Relaxed structures from a DFT study of Ge on Si's site next to a vacancy of Si in Si (Fd-3m)

They can include metastable forms and reference structures, such as a clean host or a free molecule. Learned potentials proposed many of the starting structures, and made any amorphous part.

A periodic cell (GeSi254, net moment 2 μB), relaxed in HSE06:
255
Lattice="-10.8781 10.8781 10.8781 10.8781 -10.8781 10.8781 10.8781 10.8781 -10.8781" pbc="T T T"
Si 9.515 9.522 -9.515
Si 10.87 8.169 -8.145
Si 9.507 6.8 -6.795
Si 12.237 9.501 -6.786
Si 9.515 12.233 -6.803
Si 10.872 10.863 -5.453
Si 10.875 5.441 -5.442
Si 8.147 8.158 -5.44
Si 13.592 8.154 -5.434
Si 5.436 10.883 -5.436
Si 8.156 13.596 -5.441
Si 4.079 4.077 -4.078
Si 14.957 4.081 -4.081
Si 6.793 6.798 -4.079
Si 12.232 6.793 -4.075
Si 4.078 9.521 -4.078
Si 9.508 9.514 -4.082
Si 6.793 12.245 -4.075
Si 4.075 14.997 -4.04
Si 5.443 2.721 -2.718
Si 8.162 5.443 -2.724
Si 13.598 5.436 -2.717
Si 5.437 8.161 -2.72
Si 10.875 8.161 -2.723
Si 2.721 10.881 -2.715
Si 8.152 10.88 -2.719
Si 5.436 13.61 -2.71
Si 2.721 16.378 -2.659
Si 4.084 1.37 -1.351
Si 20.385 1.363 -1.359
Si 6.808 4.083 -1.364
Si 12.24 4.077 -1.359
Si 17.671 4.079 -1.361
Si 4.079 6.8 -1.362
Si 9.519 6.801 -1.36
Si 14.957 6.796 -1.358
Si 1.365 9.519 -1.353
Si 6.795 9.518 -1.357
Si 4.079 12.244 -1.354
Si 1.359 14.972 -1.35
Si -0.008 0.013 0.011
Si 2.714 2.724 -0.005
Si 8.2 2.736 -0.023
Si 13.6 2.718 0.001
Si 19.025 2.719 0
Si -0.003 5.436 0.003
Si 5.444 5.442 -0.008
Si 10.888 5.447 -0.002
Si 16.315 5.439 0.002
Si 2.721 8.156 0.005
Si 8.159 8.159 0.001
Si 5.437 10.88 0.004
Si 2.718 13.605 0.004
Si 0.01 16.338 0.009
Si 5.425 0.037 0.055
Si 1.359 1.372 1.343
Si 6.856 1.383 1.331
Si 4.085 4.078 1.342
Si 9.528 -1.359 1.361
Si 12.243 1.359 1.36
Si 17.668 1.358 1.361
Si 9.535 4.087 1.359
Si 14.956 4.08 1.363
Si 1.359 6.793 1.362
Si 6.8 6.797 1.359
Si 12.243 6.805 1.36
Si -1.36 9.517 1.361
Si 4.079 9.517 1.365
Si 9.519 9.519 1.359
Si 1.355 12.24 1.357
Si 6.801 12.24 1.358
Si -1.358 14.967 1.357
Si 4.076 14.968 1.365
Si 1.364 17.709 1.382
Si 4.054 -1.089 1.631
Si 8.171 0 2.72
Si 13.602 0 2.719
Si 19.028 -0.001 2.719
Si -0.006 2.706 2.705
Si 5.442 2.684 2.662
Si 10.888 2.722 2.722
Si 16.314 2.722 2.724
Si 2.722 5.425 2.712
Si 8.15 5.422 2.716
Si 13.599 5.444 2.723
Si -0.002 8.154 2.721
Si 5.44 8.154 2.722
Si 10.873 8.154 2.72
Si -2.72 10.878 2.719
Si 2.713 10.878 2.72
Si 8.159 10.878 2.719
Si -0.002 13.601 2.717
Si 5.44 13.602 2.717
Si 2.721 16.331 2.727
Si 5.425 -2.665 2.757
Ge 4.032 1.046 3.765
Si 4.084 -4.071 4.09
Si 6.856 -1.388 4.103
Si 12.243 -1.36 4.078
Si 17.668 -1.359 4.078
Si 9.53 1.359 4.078
Si 14.954 1.371 4.09
Si 6.781 4.046 4.066
Si -4.085 4.083 4.087
Si 1.358 4.052 4.056
Si 12.242 4.086 4.087
Si -1.361 6.791 4.081
Si 4.076 6.788 4.073
Si 9.512 6.789 4.08
Si -4.077 9.517 4.082
Si 1.355 9.515 4.082
Si 6.802 9.515 4.081
Si 12.234 9.515 4.082
Si -1.36 12.239 4.078
Si 4.079 12.239 4.073
Si 1.359 14.963 4.077
Si 2.706 2.567 5.287
Si 5.443 -5.437 5.441
Si 13.6 -2.719 5.438
Si 5.442 -0.058 5.404
Si 10.888 0.002 5.442
Si 8.156 2.711 5.43
Si 0.005 5.421 5.43
Si 5.43 5.412 5.422
Si 10.879 5.441 5.447
Si -2.722 8.155 5.447
Si 2.718 8.151 5.435
Si 8.158 8.15 5.443
Si -5.438 10.875 5.443
Si -0.006 10.877 5.444
Si 5.437 10.876 5.435
Si 10.876 10.876 5.443
Si -2.72 13.596 5.439
Si 2.722 13.6 5.432
Si 8.2 -2.743 5.456
Si 13.601 2.743 5.462
Si -5.442 5.448 5.452
Si 4.064 3.98 6.7
Si 6.808 -4.084 6.802
Si 12.24 -4.078 6.797
Si 4.085 -1.378 6.797
Si 9.535 -1.361 6.807
Si 1.358 1.336 6.771
Si 6.781 1.347 6.766
Si 12.242 1.367 6.805
Si -1.362 4.076 6.796
Si 9.514 4.076 6.796
Si -4.088 6.808 6.817
Si 1.358 6.784 6.789
Si 6.791 6.78 6.79
Si 12.237 6.808 6.813
Si -6.802 9.524 6.809
Si -1.368 9.517 6.81
Si 4.079 9.512 6.793
Si 9.52 9.515 6.809
Si -4.079 12.237 6.801
Si 1.366 12.237 6.791
Si 6.795 12.237 6.795
Si -1.359 14.957 6.796
Si 2.722 -0.008 8.145
Si 8.15 -0.004 8.142
Si 0.005 2.71 8.141
Si 5.43 2.702 8.131
Si 2.72 5.379 8.099
Si 5.437 8.145 8.149
Si 0.011 13.599 8.148
Si 10.875 -8.162 8.161
Si 8.162 -5.444 8.162
Si 13.598 -5.437 8.156
Si 5.444 -2.728 8.162
Si 10.888 -2.721 8.167
Si 10.879 2.727 8.161
Si -2.721 5.441 8.161
Si 8.158 5.437 8.156
Si -5.448 8.175 8.186
Si 0.001 8.151 8.156
Si 10.888 8.167 8.18
Si -8.157 10.885 8.172
Si -2.731 10.881 8.177
Si 2.721 10.874 8.153
Si 8.152 10.875 8.157
Si 5.436 13.597 8.156
Si 12.232 -6.794 9.513
Si 9.519 -4.08 9.521
Si 1.359 -1.358 9.513
Si 6.8 -1.361 9.516
Si -1.361 1.362 9.511
Si 4.076 1.353 9.508
Si 9.512 1.361 9.509
Si -4.088 4.097 9.527
Si 1.358 4.069 9.504
Si 6.791 4.07 9.5
Si -1.364 6.801 9.521
Si 4.075 6.76 9.479
Si 9.517 6.801 9.521
Si 1.364 9.511 9.512
Si 6.793 9.51 9.514
Si -1.34 12.237 9.506
Si 4.078 12.235 9.515
Si -6.814 6.899 9.619
Si -9.514 9.54 9.551
Si -4.101 9.53 9.554
Si 2.721 -2.714 10.876
Si 8.159 -2.719 10.879
Si -0.002 0.001 10.874
Si 5.44 0.002 10.874
Si 10.873 0 10.874
Si -2.722 2.727 10.875
Si 2.718 2.715 10.87
Si 8.158 2.723 10.87
Si 0.001 5.436 10.87
Si 5.437 5.429 10.865
Si -5.448 5.466 10.895
Si 2.723 8.135 10.855
Si -2.723 8.167 10.886
Si 8.156 8.16 10.879
Si 0.01 10.874 10.875
Si 5.436 10.873 10.874
Si -8.152 8.325 11.045
Si 9.508 -6.802 12.233
Si 6.795 -4.077 12.238
Si 4.079 -1.355 12.236
Si 1.355 1.363 12.235
Si 6.802 1.361 12.235
Si -1.368 4.09 12.236
Si 4.079 4.073 12.232
Si 1.364 6.792 12.23
Si 6.793 6.794 12.23
Si 4.076 9.507 12.227
Si -4.101 6.835 12.25
Si 8.152 -5.439 13.6
Si 5.437 -2.716 13.599
Si 2.713 0 13.597
Si -0.006 2.724 13.597
Si 5.437 2.715 13.596
Si 2.721 5.433 13.594
Si 8.152 5.437 13.595
Si -2.731 5.457 13.601
Si 0.01 8.155 13.594
Si 5.436 8.155 13.593
Si 4.079 -4.074 14.963
Si -1.36 1.359 14.958
Si 4.079 1.353 14.958
Si -4.079 4.082 14.957
Si 1.366 4.071 14.956
Si 6.795 4.075 14.957
Si -1.34 6.786 14.957
Si 4.078 6.796 14.955
Si 2.718 -2.716 16.325
Si -2.72 2.719 16.316
Si 2.722 2.712 16.32
Si 0.011 5.428 16.318
Si 5.436 5.436 16.317
Si 1.359 1.357 17.682
Si -1.359 4.076 17.677

A periodic cell (GeSi254), relaxed in HSE06:
255
Lattice="-10.8781 10.8781 10.8781 10.8781 -10.8781 10.8781 10.8781 10.8781 -10.8781" pbc="T T T"
Si 10.852 8.178 -8.154
Si 9.501 6.805 -6.792
Si 12.169 9.543 -6.755
Si 9.475 12.238 -6.798
Si 10.878 5.459 -5.436
Si 8.12 8.14 -5.429
Si 5.424 10.865 -5.423
Si 10.781 10.852 -5.405
Si 8.124 13.599 -5.438
Si 4.073 4.064 -4.063
Si 9.519 4.088 -4.072
Si 14.951 4.096 -4.094
Si 6.778 6.775 -4.06
Si 12.246 6.833 -4.087
Si 6.774 12.238 -4.068
Si 4.079 9.489 -4.047
Si 9.45 9.497 -4.049
Si 4.074 14.987 -4.049
Si 5.436 2.711 -2.696
Si 10.88 2.724 -2.717
Si 2.719 5.424 -2.695
Si 8.148 5.429 -2.699
Si 13.597 5.463 -2.734
Si 5.426 8.109 -2.667
Si 10.864 8.162 -2.72
Si 2.726 10.87 -2.703
Si 8.117 10.871 -2.695
Si 5.427 13.607 -2.703
Si 2.726 16.365 -2.671
Si 20.379 1.366 -1.353
Si 12.246 4.092 -1.369
Si 17.656 4.098 -1.383
Si 9.515 6.795 -1.354
Si 9.503 12.234 -1.365
Si 4.077 1.36 -1.322
Si 9.526 1.356 -1.348
Si 1.368 4.071 -1.325
Si 6.797 4.06 -1.325
Si 4.082 6.722 -1.281
Si 1.368 9.506 -1.346
Si 6.776 9.502 -1.332
Si 4.076 12.239 -1.342
Si 1.375 14.975 -1.334
Si 21.73 0.004 0.02
Si 8.172 2.716 0.027
Si 13.604 2.728 -0.013
Si 18.998 2.729 -0.018
Si 10.888 5.444 -0.002
Si 2.719 8.134 0.021
Si 8.148 8.14 0.013
Si 0.001 10.876 0
Si 5.426 10.871 0.022
Si 2.726 13.606 0.02
Si 8.15 13.602 0.002
Si 0.004 16.336 0.012
Si 5.442 0.021 0.056
Si 2.721 2.707 0.059
Si 5.429 5.319 0.122
Si 14.957 4.111 1.331
Si 12.246 6.813 1.348
Si 20.364 -1.356 1.364
Si 6.844 1.337 1.41
Si 1.29 1.403 1.385
Si 12.257 1.36 1.351
Si 17.652 1.362 1.351
Si 9.544 4.078 1.364
Si 1.368 6.762 1.375
Si 6.797 6.767 1.382
Si 4.072 9.504 1.378
Si 9.52 9.513 1.353
Si 1.357 12.24 1.366
Si 6.795 12.238 1.367
Si 4.08 14.973 1.378
Si 1.355 17.709 1.382
Si 4.062 -1.183 1.537
Si 4.118 3.873 1.568
Si 5.442 -2.664 2.741
Si 8.247 -0.026 2.694
Si 13.607 -0.013 2.707
Si 19 0 2.72
Si 10.908 2.721 2.72
Si 16.302 2.735 2.707
Si -0.097 2.753 2.694
Si 2.722 5.376 2.741
Si 8.172 5.415 2.725
Si 13.604 5.455 2.712
Si 0 8.14 2.72
Si 5.435 8.137 2.731
Si 10.879 8.159 2.717
Si -2.718 10.877 2.716
Si 2.712 10.873 2.727
Si 8.16 10.874 2.719
Si -0.007 13.604 2.719
Si 5.44 13.605 2.729
Si 2.718 16.34 2.731
Ge 2.66 0.325 3.045
Si 5.512 2.403 3.04
Si 9.526 -4.068 4.077
Si 4.077 -4.042 4.08
Si 12.257 -1.369 4.08
Si 17.652 -1.369 4.082
Si 6.844 -1.31 4.057
Si 9.557 1.361 4.081
Si 14.955 1.361 4.081
Si 1.307 4.039 4.059
Si 6.844 4.032 4.104
Si 12.257 4.091 4.081
Si 17.652 4.091 4.08
Si -1.375 6.793 4.076
Si 4.077 6.763 4.081
Si 9.526 6.79 4.085
Si 1.352 9.507 4.083
Si 6.801 9.507 4.077
Si -1.363 12.239 4.08
Si 4.075 12.239 4.08
Si 1.352 14.97 4.078
Si 5.511 0.32 5.123
Si 2.638 2.442 5.162
Si 5.435 -5.416 5.431
Si 10.879 -5.437 5.444
Si 2.721 -2.661 5.427
Si 8.172 -2.693 5.437
Si 13.604 -2.733 5.448
Si 10.908 0 5.441
Si -0.024 5.419 5.437
Si 5.435 5.378 5.42
Si 10.911 5.459 5.448
Si 2.718 8.137 5.43
Si 8.153 8.141 5.441
Si -2.728 8.16 5.444
Si -5.438 10.887 5.447
Si -0.006 10.874 5.442
Si 5.44 10.873 5.432
Si 10.871 10.877 5.446
Si -2.718 13.601 5.445
Si 2.712 13.605 5.434
Si 8.247 2.748 5.468
Si 13.607 2.734 5.454
Si 4.118 -1.152 6.593
Si 4.041 3.89 6.61
Si 9.519 -6.792 6.808
Si 12.246 -4.089 6.812
Si 6.797 -4.045 6.78
Si 9.543 -1.356 6.798
Si 1.307 1.339 6.759
Si 6.844 1.384 6.752
Si 12.257 1.361 6.811
Si -1.392 4.078 6.798
Si 9.578 4.104 6.824
Si -4.093 6.812 6.813
Si 1.355 6.769 6.78
Si 6.786 6.763 6.787
Si 12.253 6.824 6.816
Si -6.798 9.536 6.815
Si -1.365 9.514 6.806
Si 4.08 9.504 6.784
Si 9.511 9.512 6.805
Si -4.077 12.242 6.812
Si 1.357 12.238 6.796
Si 6.794 12.24 6.794
Si 5.429 -2.598 8.039
Si 2.72 5.328 8.048
Si 8.149 -5.419 8.149
Si 2.722 0.021 8.096
Si 8.172 0.005 8.135
Si -0.024 2.717 8.139
Si 5.435 2.7 8.098
Si 0.004 8.142 8.149
Si 5.434 8.134 8.14
Si 2.726 10.872 8.141
Si 5.427 13.606 8.141
Si 10.878 -8.156 8.179
Si 10.888 -2.722 8.164
Si 10.911 2.728 8.179
Si -2.736 5.444 8.164
Si 8.168 5.437 8.157
Si -5.444 8.179 8.184
Si 10.882 8.171 8.178
Si -8.161 10.889 8.182
Si -2.722 10.879 8.176
Si 8.149 10.876 8.158
Si 4.082 -4.001 9.442
Si 4.071 6.726 9.446
Si 9.515 -4.074 9.515
Si 1.368 -1.345 9.482
Si 6.797 -1.338 9.487
Si 4.077 1.361 9.483
Si 9.526 1.365 9.51
Si -4.093 4.093 9.532
Si 1.355 4.06 9.489
Si 6.786 4.067 9.483
Si -1.361 6.795 9.515
Si 9.516 6.804 9.524
Si 1.375 9.503 9.495
Si 6.785 9.506 9.507
Si 4.077 12.239 9.503
Si -6.807 6.872 9.592
Si -9.523 9.54 9.55
Si -4.086 9.531 9.551
Si 5.426 -5.387 10.829
Si 2.726 8.112 10.832
Si 10.864 -5.44 10.882
Si 2.719 -2.699 10.854
Si 8.148 -2.707 10.86
Si 0 0 10.86
Si 5.435 0.011 10.857
Si 2.718 2.71 10.857
Si 8.153 2.721 10.861
Si 0.004 5.429 10.862
Si 5.434 5.42 10.854
Si -5.444 5.464 10.899
Si -2.709 8.162 10.882
Si 8.143 8.156 10.876
Si 0.033 10.872 10.86
Si 5.427 10.871 10.864
Si -8.156 8.271 10.991
Si 9.45 -6.769 12.217
Si 6.776 -4.052 12.222
Si 9.52 -1.367 12.233
Si 4.072 -1.342 12.224
Si 1.352 1.363 12.227
Si 6.801 1.357 12.227
Si -1.365 4.086 12.234
Si 4.08 4.064 12.224
Si 9.511 4.085 12.232
Si 1.375 6.775 12.223
Si 6.785 6.787 12.226
Si -1.3 9.496 12.216
Si 4.074 9.49 12.21
Si -4.086 6.831 12.251
Si 8.117 -5.415 13.591
Si 5.426 -2.698 13.591
Si 2.712 0.008 13.593
Si -0.006 2.722 13.594
Si 5.44 2.712 13.593
Si 2.726 5.421 13.592
Si 8.149 5.438 13.596
Si -2.722 5.456 13.599
Si 0.033 8.14 13.592
Si 5.427 8.144 13.591
Si 4.076 -4.062 14.959
Si 1.357 -1.354 14.96
Si 6.795 -1.353 14.958
Si -1.363 1.36 14.959
Si 4.075 1.36 14.959
Si -4.077 4.092 14.962
Si 1.357 4.076 14.958
Si 6.794 4.074 14.96
Si 4.077 6.783 14.959
Si 5.427 -5.423 16.327
Si 2.726 -2.7 16.326
Si -2.718 2.725 16.321
Si 2.712 2.714 16.325
Si 5.427 5.421 16.326
Si 1.352 1.358 17.69

A periodic cell (GeSi254, charge -1, net moment 1 μB), relaxed in r2SCAN:
255
Lattice="-10.8885 10.8885 10.8885 10.8885 -10.8885 10.8885 10.8885 10.8885 -10.8885" pbc="T T T"
Si 9.528 9.527 -9.528
Si 10.89 8.167 -8.165
Si 8.167 10.889 -8.167
Si 9.528 6.805 -6.805
Si 6.805 9.528 -6.806
Si 5.446 5.445 -5.443
Si 10.891 5.448 -5.44
Si 8.167 8.167 -5.443
Si 5.443 10.89 -5.445
Si 9.528 4.084 -4.082
Si 14.971 4.086 -4.079
Si 6.805 6.807 -4.081
Si 12.253 6.809 -4.075
Si 4.082 9.528 -4.083
Si 9.529 9.527 -4.08
Si 6.805 12.252 -4.084
Si 10.89 2.725 -2.72
Si 16.335 2.724 -2.721
Si 8.168 5.447 -2.72
Si 13.616 5.453 -2.711
Si 5.444 8.168 -2.72
Si 10.896 8.172 -2.712
Si 2.72 10.889 -2.721
Si 8.167 10.891 -2.722
Si 5.442 13.618 -2.729
Si 9.526 1.361 -1.363
Si 14.973 1.362 -1.36
Si 1.362 4.08 -1.363
Si 6.804 4.082 -1.363
Si 12.251 4.088 -1.358
Si 4.082 6.803 -1.363
Si 9.531 6.807 -1.358
Si 1.358 9.528 -1.36
Si 6.806 9.529 -1.36
Si 4.083 12.253 -1.364
Si 10.887 0.001 0
Si 16.334 0 0
Si 2.723 2.72 -0.001
Si 8.164 2.72 0
Si 13.612 2.725 0.003
Si 0.001 5.442 -0.002
Si 5.444 5.443 0
Si 10.889 5.446 0.005
Si 2.72 8.165 -0.001
Si 8.168 8.168 0.003
Si 5.444 10.891 -0.001
Si 2.72 13.612 -0.001
Si 4.082 -1.362 1.362
Si 9.526 -1.361 1.362
Si 14.97 -1.361 1.361
Si 1.361 1.361 1.362
Si 6.803 1.359 1.362
Si 12.248 1.363 1.362
Si 17.694 1.363 1.361
Si 4.083 4.082 1.362
Si 9.525 4.081 1.362
Si 14.972 4.091 1.36
Si 1.359 6.805 1.362
Si 6.806 6.804 1.362
Si 12.258 6.814 1.358
Si 4.083 9.526 1.361
Si 9.534 9.528 1.36
Si 1.358 12.25 1.36
Si 6.807 12.25 1.361
Si 4.083 14.973 1.361
Si 1.36 17.693 1.36
Si 5.445 -2.721 2.725
Si 10.887 -2.723 2.723
Si 16.333 -2.723 2.721
Si 2.722 0.001 2.725
Si 8.165 0 2.726
Si 13.608 0 2.724
Si -0.002 2.725 2.722
Si 5.444 2.721 2.726
Si 10.887 2.724 2.726
Si 16.331 2.726 2.72
Si 2.721 5.443 2.723
Si 8.167 5.443 2.726
Si 13.615 5.456 2.722
Si -0.005 8.169 2.719
Si 5.444 8.164 2.724
Si 10.899 8.171 2.723
Si 2.721 10.889 2.721
Si 8.17 10.887 2.72
Si -0.002 13.612 2.723
Si 5.445 13.611 2.722
Si -2.721 16.331 2.723
Si 2.723 16.335 2.724
Si 4.083 -4.082 4.087
Si 9.526 -4.083 4.086
Si 1.362 -1.361 4.087
Si 6.804 -1.36 4.089
Si 12.244 -1.36 4.088
Si -1.362 1.362 4.085
Si 4.084 1.36 4.09
Si 9.525 1.362 4.089
Si 14.971 1.364 4.083
Si 1.361 4.082 4.086
Si 6.805 4.081 4.089
Si 12.253 4.089 4.08
Si -1.368 6.809 4.079
Si 4.084 6.8 4.088
Si 9.532 6.809 4.081
Si 1.359 9.527 4.082
Si 6.807 9.527 4.083
Si -1.36 12.248 4.084
Si 4.083 12.25 4.083
Si -4.085 14.973 4.084
Si 1.361 14.973 4.084
Si 5.446 -5.444 5.448
Si 13.61 -2.723 5.444
Si 0 0.002 5.448
Si -2.726 2.728 5.441
Si 13.608 2.724 5.444
Si -0.005 5.447 5.441
Si 10.889 5.445 5.444
Si -2.738 8.176 5.424
Si 2.721 8.166 5.444
Si 8.168 8.164 5.445
Si 0.001 10.89 5.446
Si 5.445 10.888 5.444
Si -2.721 13.612 5.443
Si 2.722 13.612 5.446
Si 2.725 -2.718 5.452
Si 8.165 -2.723 5.451
Si 5.442 -0.002 5.455
Si 10.879 -0.003 5.455
Si 2.721 2.721 5.452
Si 8.16 2.716 5.456
Si 5.441 5.435 5.455
Si 9.528 -6.806 6.805
Si 6.8 -4.079 6.814
Si 12.248 -4.084 6.805
Si 4.083 -1.361 6.822
Si 9.51 -1.357 6.824
Si 1.365 1.356 6.814
Si 6.8 1.356 6.825
Si 12.246 1.363 6.807
Si -1.362 4.084 6.805
Si 4.087 4.066 6.825
Si 9.527 4.083 6.807
Si 14.973 4.095 6.792
Si -4.088 6.81 6.792
Si 1.36 6.804 6.805
Si 6.806 6.802 6.807
Si 12.256 6.812 6.793
Si -1.368 9.526 6.796
Si 4.084 9.527 6.806
Si 9.539 9.529 6.793
Si -4.086 12.247 6.797
Si 1.362 12.25 6.808
Si 6.807 12.25 6.804
Si 8.167 -5.443 8.167
Si 13.611 -5.449 8.161
Si 5.452 -2.714 8.186
Si 10.885 -2.723 8.167
Si 2.73 0.008 8.187
Si 8.133 -0.016 8.204
Si 0.001 2.724 8.167
Si 5.427 2.688 8.205
Si 10.88 2.718 8.171
Si -2.727 5.449 8.159
Si 2.721 5.441 8.167
Si 8.161 5.436 8.172
Si 13.608 5.447 8.16
Si -5.447 8.169 8.158
Si -0.005 8.167 8.162
Si 5.444 8.164 8.167
Si 10.89 8.164 8.16
Si -2.724 10.889 8.161
Si 2.723 10.889 8.168
Si 8.173 10.887 8.16
Si -5.444 13.609 8.161
Si 6.804 -6.801 9.53
Si 4.083 -4.064 9.547
Si 9.527 -4.082 9.531
Si 1.378 -1.361 9.546
Si -1.358 1.361 9.53
Si 9.514 1.357 9.533
Si -4.084 4.086 9.524
Si 1.362 4.082 9.532
Si 6.801 4.07 9.533
Si 12.247 4.084 9.524
Si -6.806 6.807 9.523
Si -1.364 6.806 9.525
Si 4.083 6.802 9.529
Si 9.528 6.803 9.524
Si -4.085 9.528 9.523
Si 1.359 9.527 9.526
Si 6.808 9.527 9.525
Si -6.806 12.248 9.523
Si 6.75 -1.345 9.596
Si 4.1 1.304 9.597
Si 8.168 -8.165 10.886
Si 5.448 -5.434 10.892
Si 2.728 -2.714 10.909
Si 8.158 -2.722 10.882
Si 0.009 0.005 10.892
Si 10.882 -0.002 10.891
Si -2.722 2.724 10.886
Si 2.723 2.713 10.882
Si 8.145 2.701 10.903
Si -5.445 5.446 10.886
Si -0.003 5.445 10.886
Si 5.442 5.438 10.891
Si 10.884 5.441 10.89
Si -8.167 8.166 10.887
Si -2.725 8.168 10.887
Si 2.72 8.165 10.888
Si 8.167 8.165 10.887
Si -10.887 10.888 10.886
Si -5.446 10.887 10.887
Ge 5.23 -0.217 11.158
Si 6.77 1.326 12.241
Si 9.518 4.074 12.246
Si 6.805 6.803 12.248
Si 9.523 -6.8 12.25
Si 6.783 -4.05 12.257
Si 9.516 -1.36 12.251
Si 1.393 1.339 12.256
Si -1.356 4.079 12.25
Si 4.084 4.072 12.251
Si -4.083 6.805 12.25
Si 1.36 6.804 12.25
Si 5.384 -2.627 13.509
Si 2.814 -0.062 13.509
Si 8.153 -5.43 13.602
Si 8.16 0.013 13.61
Si 0.013 2.709 13.602
Si 5.456 2.716 13.61
Si -2.72 5.443 13.61
Si 2.725 5.44 13.607
Si 4.102 -4.033 14.919
Si 6.779 -1.365 14.932
Si 1.409 -1.343 14.92
Si 4.079 1.334 14.931
Si 6.802 -6.796 14.967
Si -1.352 1.358 14.967
Si -4.082 4.083 14.973
Si 1.364 4.076 14.967
Si 4.082 6.804 14.971
Si 5.434 -5.421 16.307
Si 2.727 -2.717 16.31
Si 0.022 -0.01 16.307
Si 5.445 0.001 16.314
Si -2.717 2.719 16.329
Si 2.731 2.705 16.312
Si 0.003 5.44 16.33
Si 4.085 -1.359 17.679
Si 1.365 1.357 17.681
Si 4.081 4.076 17.684
Si 2.724 -0.003 19.047
Si 0.004 2.718 19.048
Si 1.362 -1.361 20.411
Si -1.359 1.361 20.413
